Relaxed structures: Ni3Lu on amorphous SiO2

The learned potential PET-MAD made the oxide and the electrode by melting and quenching. DFT then relaxed the atoms toward forces of 0.1 eV/Å.

A periodic stack of oxide and electrode (Lu20Ni58O68Si34), relaxed in r2SCAN:
180
Lattice="10.5 0 0 0 10.5 0 0 0 24.7058" pbc="T T T"
O 9.215 2.948 0.243
Si 6.754 5.05 0.152
Si 4.002 6.139 0.203
O 3.154 4.757 0.432
O 5.648 9.754 0.525
O 8.213 10.132 0.618
O 5.504 5.881 0.678
Si 0.47 7.259 0.701
O 9.351 7.355 0.745
Si 4.329 0.201 0.768
O 0.81 5.69 0.915
O 1.17 3.04 1.111
O 3.438 7.218 1.245
Si 1.836 4.521 1.345
O 7.876 5.166 1.323
O 3.112 9.802 1.304
Si 10.147 2.622 1.517
O 4.556 1.329 1.925
Si 8.488 6.56 1.854
O 1.156 8.168 1.866
O 9.961 1.055 1.988
Si 8.511 0.276 2.075
Si 2.754 8.424 2.059
O 7.488 1.487 2.417
O 7.253 7.471 2.353
O 9.683 3.627 2.71
O 2.125 4.588 2.944
O 9.537 6.409 3.084
O 5.821 3.287 3.242
Si 4.673 2.085 3.347
O 8.253 9.684 3.272
O 3.246 8.494 3.597
Si 7.302 8.397 3.671
Si 7.002 2.247 3.755
O 3.221 2.415 3.946
O 5.803 8.691 4.15
Si 9.648 3.597 4.32
Si 2.216 3.682 4.291
O 5.763 1.267 4.426
O 8.315 2.656 4.625
O 0.683 3.16 4.723
Si 9.434 6.626 4.68
Si 4.338 8.241 4.797
O 8.036 7.523 4.873
O 9.274 4.998 5.138
O 4.218 6.703 5.289
O 2.881 4.508 5.46
O 0.085 7.291 5.504
O 4.21 9.21 6.086
Si 3.508 5.687 6.444
Lu 5.728 0.248 6.688
Ni 7.702 8.141 6.931
Ni 6.294 4.196 7.331
Lu 8.882 5 7.534
Lu 0.227 8.104 7.467
Ni 7.664 2.256 7.814
Lu 0.09 1.604 8.01
Ni 8.332 10.201 8.123
Ni 1.164 4.056 8.236
Ni 2.188 6.217 8.153
Lu 3.866 8.292 8.185
Ni 6.58 6.41 8.266
Ni 5.045 2.508 8.355
Ni 4.399 5.107 8.418
Ni 1.953 10.203 8.582
Ni 2.715 2.172 8.7
Ni 6.376 8.907 8.824
Ni 4.273 0.349 8.966
Ni 8.517 7.987 9.087
Ni 6.568 0.755 9.311
Ni 0.231 5.877 9.533
Ni 9.556 3.646 9.647
Ni 10.262 9.848 9.629
Ni 8.777 1.346 9.815
Lu 6.816 3.667 9.88
Ni 1.477 8.029 9.895
Ni 8.309 5.933 10.058
Ni 3.066 6.032 10.28
Ni 4.119 3.622 10.404
Lu 5.711 6.691 10.73
Lu 1.516 3.71 10.759
Ni 5.099 9.557 10.789
Lu 2.426 0.606 10.913
Ni 9.857 7.508 11.027
Ni 5.337 1.494 11.158
Lu 7.915 9.671 11.322
Ni 10.194 1.233 11.687
Ni 7.961 2.266 11.829
Ni 1.249 6.219 11.82
Ni 0.445 9.439 11.858
Lu 3.073 8.125 12.11
Lu 9.23 4.759 12.215
Ni 5.575 3.738 12.326
Ni 3.387 4.919 12.42
Ni 7.832 7.16 12.363
Ni 3.626 2.364 12.529
Ni 5.818 8.59 12.946
Ni 4.295 10.468 12.944
Ni 1.279 2.46 13.012
Ni 9.508 2.344 13.733
Ni 1.049 4.721 13.7
Ni 9.379 10.405 13.671
Lu 6.47 1.351 13.75
Ni 7.339 3.887 13.822
Lu 10.337 7.526 13.753
Lu 5.362 6.079 14.063
Ni 2.503 6.483 14.104
Lu 1.634 0.114 14.21
Ni 7.779 8.637 14.318
Ni 7.946 6.297 14.606
Ni 3.788 8.674 14.615
Lu 3.45 3.45 14.902
Ni 9.406 4.552 15.012
Ni 5.823 9.675 15.149
Ni 4.093 0.721 15.32
Ni 0.748 3.082 15.367
Ni 1.679 8.157 15.64
Ni 7.973 0.097 15.664
Ni 8.166 2.497 15.665
Ni 9.97 9.222 15.673
Ni 10.131 1.092 15.752
Ni 7.017 4.502 15.959
Ni 3.621 6.787 16.081
Ni 2.179 1.547 16.395
Lu 1.107 5.613 16.374
Ni 4.921 4.992 16.566
Lu 5.925 1.678 17.036
Lu 6.5 7.375 16.959
O 7.238 0.483 18.558
O 6.695 6.588 18.872
O 9.596 1.629 18.985
O 2.028 1.705 19.101
Si 6.698 9.355 19.061
O 4.748 2.29 19.427
Si 8.105 1.408 19.602
O 1.576 5.703 19.571
Si 0.503 1.839 19.746
O 7.274 2.808 19.676
Si 3.285 2.018 20.132
O 7.969 8.843 20.154
Si 5.839 3.171 20.347
O 0.393 3.364 20.348
O 5.559 4.739 20.297
Si 6.514 6.076 20.359
O 5.886 9.908 20.488
Si 1.6 4.396 20.638
O 2.923 3.479 20.752
O 0.551 0.683 20.851
Si 1.823 6.718 20.89
O 3.316 7.274 20.883
O 7.926 5.572 21.032
O 8.089 0.726 21.087
O 3.475 0.932 21.303
O 0.842 7.934 21.265
Si 7.305 9.781 21.326
O 5.798 7.13 21.427
O 5.651 2.673 21.887
O 1.609 5.426 21.909
Si 4.377 7.574 22.073
Si 0.428 0.477 22.43
Si 8.586 5.754 22.491
O 4.145 9.129 22.532
O 8.058 2.893 22.613
O 9.217 7.219 22.561
Si 10.485 8.168 22.636
Si 3.402 0.066 22.674
O 9.959 9.708 22.716
O 9.74 4.652 22.919
O 7.17 9.382 22.906
O 0.02 1.935 23.015
O 1.828 10.439 23.008
Si 6.594 2.592 23.197
Si 9.458 3.11 23.357
O 4.017 6.664 23.378
O 7.379 5.737 23.553
O 6.631 1.165 23.876
O 0.897 7.785 23.932
O 3.969 0.822 24.009
Si 6.939 10.167 24.315
O 6.229 3.591 24.415

A periodic stack of oxide and electrode (Lu20Ni58O68Si34), relaxed in r2SCAN:
180
Lattice="10.5 0 0 0 10.5 0 0 0 27.0293" pbc="T T T"
O 7.216 7.485 0.141
O 5.743 5.311 0.383
Si 3.808 8.38 0.484
Si 5.488 3.759 0.747
O 9.627 3.824 0.791
O 6.965 3.11 0.918
Si 0.566 4.601 0.888
O 1.84 3.623 1.12
Si 6.219 6.674 1.108
O 7.689 9.918 1.15
O 4.914 7.586 1.355
O 3.133 9.419 1.502
Si 8.406 3.179 1.675
O 3.01 1.47 1.992
O 8.813 1.669 2.034
O 4.454 3.676 1.998
O 0.426 5.597 2.145
Si 2.946 3.064 2.171
Si 8.471 0.13 2.379
O 7.003 6.363 2.485
O 9.859 9.835 2.531
Si 3.075 0.015 2.684
O 8.155 4.042 3.028
O 0.698 7.802 3.446
O 1.74 10.23 3.526
O 2.455 3.476 3.648
Si 7.765 5.5 3.623
Si 0.252 6.273 3.594
O 7.615 0.039 3.728
Si 0.405 9.361 3.654
O 4.298 10.464 3.742
O 9.188 6.169 4.074
O 1.292 5.606 4.643
Si 2.476 4.521 4.867
O 6.759 5.393 4.894
O 3.963 5.155 4.992
O 10.346 9.584 5.143
Si 7.284 0.103 5.318
Si 4.439 0.406 5.314
O 5.941 1.02 5.494
O 3.288 1.476 5.677
Si 5.333 5.583 5.754
O 6.863 9.128 5.825
O 0.651 1.558 5.868
O 8.582 0.722 6.095
O 5.247 7.154 6.088
Si 10.16 0.301 6.202
O 2.06 3.748 6.247
O 4.252 9.585 6.292
Si 2.061 2.067 6.665
Si 5.675 8.565 6.871
O 5.67 4.706 7.071
Lu 7.628 5.733 7.667
O 0.136 10.275 7.657
Lu 2.431 9.792 7.914
Lu 1.234 4.435 8.378
Ni 10.43 6.822 8.692
Ni 2.286 1.875 8.817
Ni 5.238 9.705 8.758
Ni 6.74 7.94 8.884
Lu 5.044 3.774 9.006
Ni 4.576 7.055 9.227
Lu 10.169 1.18 9.351
Ni 2.088 7.147 9.417
Ni 6.489 1.194 9.505
Ni 9.26 5.079 9.503
Ni 0.382 8.964 9.621
Ni 7.607 3.423 9.933
Ni 4.077 0.837 9.976
Ni 3.102 5.146 10.003
Ni 6.81 5.853 10.043
Ni 3.347 8.951 10.086
Ni 8.148 10.111 10.139
Ni 1.835 0.208 10.738
Ni 1.907 3.11 10.804
Lu 8.845 7.615 10.783
Ni 10.05 3.364 10.853
Lu 5.857 9.532 11.194
Ni 5.431 2.221 11.273
Lu 0.925 5.729 11.497
Ni 1.441 8.394 11.581
Ni 6.264 4.356 11.739
Ni 8.527 4.911 11.715
Ni 9.993 10.028 11.699
Lu 4.234 6.784 11.775
Ni 3.898 4.08 11.965
Ni 0.408 1.571 12.119
Lu 7.902 1.723 12.066
Ni 6.863 6.758 12.306
Ni 3.412 9.433 12.389
Lu 3.21 1.587 12.69
Ni 7.834 9.386 12.849
Ni 10.176 8.249 13.238
Ni 1.318 10.174 13.381
Ni 5.751 0.533 13.537
Ni 9.419 6.095 13.499
Ni 5.518 2.988 13.555
Ni 5.302 8.675 13.64
Lu 10.286 3.477 13.692
Ni 5.454 5.316 13.69
Ni 7.59 4.237 13.841
Lu 2.155 7.722 14.304
Ni 3.553 10.114 14.639
Lu 9.47 0.072 14.746
Lu 3.127 4.427 14.67
Lu 7.391 7.38 14.75
Ni 1.916 1.479 15.072
Ni 7.067 1.958 15.057
Ni 4.721 6.936 15.083
Ni 0.687 5.657 15.19
Ni 4.508 1.828 15.3
Ni 8.837 5.163 15.568
Ni 9.888 7.692 15.63
Ni 1.493 9.718 15.941
Ni 0.783 3.314 16.031
Ni 8.931 2.869 16.086
Lu 5.884 10.128 16.148
Lu 6.174 4.407 16.249
Ni 3.62 8.547 16.551
Ni 3.23 0.472 16.835
Ni 3.019 2.831 16.817
Ni 8.036 8.826 16.92
Ni 8.309 0.785 16.957
Ni 3.761 6.234 16.998
Ni 5.919 7.408 17.042
Ni 1.978 4.892 17.174
Ni 8.218 6.548 17.246
Ni 10.084 9.704 17.197
Ni 10.143 4.915 17.354
Lu 1.138 7.421 17.54
Lu 0.671 1.509 17.745
O 0.517 7.616 19.742
O 1.229 2.164 20.317
O 0.715 4.988 20.588
O 2.071 9.984 20.732
Si 1.005 8.739 20.916
Si 0.24 6.474 20.996
Si 0.619 3.476 21.19
Si 1.93 1.024 21.344
O 9.582 3.107 21.414
O 10.12 9.408 21.413
O 9.24 6.446 21.61
O 3.24 1.814 21.915
O 1.228 7.437 21.937
O 7.027 2.964 22.093
O 8.699 0.783 22.396
Si 8.525 2.371 22.382
O 4.066 7.168 22.378
O 6.88 7.574 22.418
O 0.874 0.849 22.573
O 1.451 3.533 22.587
O 3.843 4.522 22.678
Si 10.033 10.429 22.661
Si 8.177 6.678 22.835
Si 3.002 3.138 22.891
Si 5.439 7.654 23.17
O 7.539 5.296 23.34
Si 7.151 3.767 23.545
Si 3.841 5.943 23.489
O 5.255 9.132 23.78
O 8.549 2.968 23.923
O 8.939 7.353 24.085
O 10.048 9.717 24.082
O 5.222 6.426 24.277
O 3.353 2.672 24.394
O 5.895 3.473 24.476
O 2.634 5.926 24.568
Si 9.904 8.346 24.92
O 5.203 0.934 24.997
Si 4.791 2.474 25.122
O 0.839 7.679 25.144
Si 5.458 9.864 25.207
O 6.983 9.652 25.678
Si 1.798 6.575 25.816
O 4.46 9.227 26.297
O 9.31 8.739 26.367
O 4.679 2.943 26.644
O 0.9 5.447 26.566
O 2.762 7.311 26.889
Si 7.801 8.962 26.888

A periodic stack of oxide and electrode (Lu20Ni58O68Si34), relaxed in r2SCAN:
180
Lattice="10.5 0 0 0 10.5 0 0 0 27.4142" pbc="T T T"
Si 7.785 7.576 0.962
O 1.93 0.381 1.118
Si 5.149 9.263 1.222
O 5.513 0.37 1.353
Si 4.575 1.696 1.369
O 6.366 8.213 1.38
O 8.898 8.595 1.516
O 8.229 6.148 1.615
O 5.098 3.23 1.76
O 0.411 6.037 2.029
O 10.159 0.196 2.122
O 2.555 4.348 2.185
Si 1.165 0.697 2.528
O 4.269 8.986 2.536
O 3.457 1.823 2.613
Si 9.419 5.694 2.631
O 2.972 6.818 2.632
Si 9.171 9.613 2.712
Si 3.769 3.439 2.761
Si 1.834 5.697 2.752
O 0.732 2.233 2.903
O 9.385 4.104 2.902
O 7.798 10.242 3.351
Si 3.875 7.799 3.552
Si 10.025 2.885 3.754
O 1.761 10.429 3.792
O 9.942 8.943 3.976
O 9.161 6.416 4.066
O 8.756 1.994 4.208
O 5.179 7.029 4.208
O 4.06 3.951 4.254
O 1.433 5.578 4.317
Si 7.85 0.737 4.643
O 2.963 8.399 4.728
O 6.353 1.162 5.1
O 0.249 3.352 5.136
O 3.664 0.564 5.227
Si 2.465 9.877 5.238
Si 9.934 9.351 5.53
Si 0.952 4.723 5.592
Si 8.984 6.536 5.665
Si 5.732 6.737 5.736
O 8.715 10.435 5.818
Si 3.97 4.128 5.869
O 7.354 6.369 5.891
Si 4.954 1.174 5.961
O 0.897 9.854 6.045
O 2.396 4.403 6.347
O 4.886 5.419 6.267
O 10.192 5.558 6.321
O 9.376 8.012 6.307
O 4.599 2.715 6.447
O 5.432 8.124 6.533
O 3.06 9.426 6.976
O 5.288 0.223 7.278
Si 4.58 9.115 7.644
Lu 1.831 10.415 8.584
Lu 8.458 9.309 8.71
Ni 8.499 1.478 9.098
Ni 0.318 2.08 9.13
Ni 5.391 7.658 9.226
Lu 5.722 1.131 9.342
Ni 2.505 2.754 9.39
Lu 2.766 7.06 9.361
Lu 10.473 4.59 9.636
Ni 9.277 7.016 9.862
Ni 0.446 8.577 9.908
Ni 4.09 9.405 9.965
Ni 10.173 0.21 10.397
Ni 6.511 9.267 10.543
Ni 4.866 5.607 10.578
Ni 7.087 6.892 10.631
Ni 3.51 0.957 10.687
Ni 2.481 4.744 10.709
Ni 4.397 3.212 10.779
Lu 7.186 4.15 10.945
Ni 9.354 2.404 10.994
Ni 0.783 6.616 11.127
Ni 7.829 0.642 11.178
Ni 4.905 7.767 11.564
Lu 1.484 2.366 11.758
Ni 6.066 1.963 11.966
Ni 8.986 6.098 11.959
Ni 3.018 6.61 11.965
Lu 8.945 8.852 12.014
Lu 1.998 9.193 12.229
Ni 9.976 4.074 12.327
Ni 10.005 0.814 12.769
Ni 3.821 1.794 12.873
Lu 5.349 10.025 12.981
Ni 8.121 2.792 13.115
Lu 4.302 4.489 13.087
Lu 6.668 6.809 13.336
Ni 7.764 0.548 13.629
Lu 1.187 5.604 13.612
Ni 1.808 0.778 13.997
Ni 3.914 7.431 13.95
Ni 8.773 5 14.062
Ni 9.586 7.266 14.083
Ni 5.861 2.139 14.261
Ni 10.436 9.559 14.279
Ni 6.661 4.298 14.473
Ni 2.498 3.084 14.562
Ni 7.882 8.912 14.675
Lu 10.336 2.733 14.959
Ni 1.568 7.899 15.048
Ni 3.433 9.52 14.953
Ni 3.954 1.22 15.162
Ni 7.778 2.158 15.529
Ni 2.993 5.751 15.516
Ni 5.659 8.4 15.474
Ni 6.353 0.133 15.604
Ni 4.547 3.797 15.617
Ni 5.359 6.047 15.711
Ni 7.815 6.704 15.742
Ni 8.997 0.159 15.814
Ni 10.094 5.677 15.883
Ni 9.778 8.242 16.219
Ni 1.613 4.248 16.547
Ni 3.645 7.75 16.493
Lu 1.294 10.491 16.47
Ni 5.598 2.103 16.778
Ni 3.121 2.326 16.962
Lu 7.482 4.266 16.984
Ni 9.537 1.897 17.393
Ni 7.493 0.91 17.544
Lu 1.234 6.98 17.536
Ni 10.086 4.239 17.712
Lu 7.33 8.627 17.661
Lu 4.538 10.328 17.673
Ni 9.096 6.412 17.822
Lu 3.944 4.767 17.852
Ni 1.142 2.499 18.002
Ni 9.531 9.943 17.965
O 5.82 9.63 19.289
Si 9.285 9.295 20.039
O 7.834 8.36 20.243
O 5.318 7.407 20.456
Si 6.271 8.757 20.574
O 0.026 8.541 20.89
O 8.891 0.073 21.016
O 3.576 5.547 21.176
O 2.744 8.069 21.179
O 1.044 6.165 21.335
Si 4.062 7.106 21.423
Si 1.181 7.764 21.666
O 1.667 3.684 21.94
O 9.856 2.298 22.027
Si 2.186 5.207 21.997
O 6.043 9.302 22.113
Si 9.323 0.796 22.353
Si 0.372 3.256 22.837
O 4.598 7.338 22.941
O 10.14 4.622 23.346
O 1.148 7.906 23.296
O 10.416 10.48 23.303
O 2.495 5.701 23.523
Si 5.553 8.539 23.49
O 8.18 0.693 23.562
O 0.885 2.5 24.17
O 6.813 7.92 24.287
Si 1.834 6.917 24.406
Si 9.326 10.495 24.546
O 4.679 9.41 24.559
O 8.736 6.241 24.811
Si 9.981 5.21 24.861
O 9.025 9.017 25.12
Si 8.098 7.673 25.229
O 0.734 6.146 25.318
O 2.813 7.761 25.385
Si 0.166 2.419 25.623
O 9.711 1.089 25.69
O 9.903 3.868 25.82
Si 3.625 9.124 25.782
O 2.571 10.354 25.987
O 1.328 2.169 26.702
O 7.738 7.493 26.781
Si 2.377 1.015 27.117
O 4.422 8.974 27.203
O 3.822 1.722 27.352
